Relaxed surfaces of Ti2Ta2C3 (C2/m)

Miller indices refer to the conventional cell with roughly a = 10.4 Å, b = 3.1 Å, c = 5.3 Å, beta = 101.6°. A slab's termination, or an adsorbate's site, needn't be the most stable one. Unless it was free, the lattice is the bulk crystal's, which may come from another functional.

A (001) slab with CO added as an adsorbate (C13OTa8Ti8), relaxed in r2SCAN with the first 16 atoms held:
30
Lattice="1.5584 5.1851 0 -6.2336 0 0 0 0 23.9371" pbc="T T F"
Ti -3.117 2.073 6.336
Ti 0 2.073 6.336
C -4.675 3.366 6.752
C -1.559 3.366 6.752
Ta -3.117 4.801 7.49
Ta 0 4.801 7.49
C -3.117 1.044 8.11
C 0 1.044 8.11
Ta -4.675 2.428 8.818
Ta -1.558 2.428 8.818
C -3.117 3.923 9.418
C 0 3.923 9.418
Ti -3.117 0.034 10.005
Ti 0 0.034 10.005
Ti -3.117 3.205 11.432
Ti 0 3.205 11.432
C -4.672 4.492 12.015
C -1.566 4.506 11.992
Ta -1.564 0.78 12.619
Ta -4.661 0.754 12.711
C -3.127 2.159 13.343
C 0.002 2.162 13.334
Ta -4.681 3.623 13.899
Ta -1.576 3.49 14.155
C 0.014 5.03 14.59
C -3.147 5.068 14.679
Ti -3.036 1.125 15.211
Ti -0.088 1.138 15.203
C -1.563 2.56 15.91
O -1.55 1.573 16.753
